Relaxed surfaces of CaIn2Se4 (Cccm)

Miller indices refer to the conventional cell with roughly a = 6.7 Å, b = 10.4 Å, c = 10.5 Å. A slab's termination, or an adsorbate's site, needn't be the most stable one. Unless it was free, the lattice is the bulk crystal's, which may come from another functional.

A (011) slab (6 Ca, 12 In and 24 Se atoms), relaxed in r2SCAN+rVV10:
42
Lattice="6.7559 0 0 0 15.0522 0 0 0 25.3439" pbc="T T F"
Se 2.148 4 7.438
Se 5.626 7.027 7.434
Se 1.23 11.526 7.438
Se 4.508 14.553 7.434
In 3.715 5.743 8.594
In 6.418 13.269 8.594
In 0.359 5.321 8.787
In 3.019 12.847 8.787
Ca 3.385 1.761 9.167
Ca 6.748 9.287 9.167
Se 5.204 4.12 10.105
Se 1.944 6.974 10.1
Se 4.93 11.646 10.105
Se 1.434 14.5 10.1
Se 4.984 0.377 11.365
Se 2.063 3.259 11.378
Se 5.15 7.903 11.365
Se 1.315 10.785 11.378
In 6.717 2.107 12.298
In 3.416 9.633 12.298
Ca 3.492 5.63 12.672
Ca 6.641 13.156 12.672
In 3.416 1.628 13.046
In 6.717 9.154 13.046
Se 1.315 0.475 13.965
Se 5.15 3.358 13.979
Se 2.063 8.001 13.965
Se 4.984 10.884 13.979
Se 1.944 4.287 15.244
Se 5.204 7.141 15.238
Se 1.434 11.813 15.244
Se 4.93 14.667 15.238
Ca 6.748 1.974 16.177
Ca 3.385 9.5 16.177
In 0.359 5.94 16.557
In 3.019 13.466 16.557
In 3.715 5.518 16.75
In 6.418 13.044 16.75
Se 5.626 4.234 17.91
Se 2.148 7.261 17.906
Se 4.508 11.76 17.91
Se 1.23 14.787 17.906
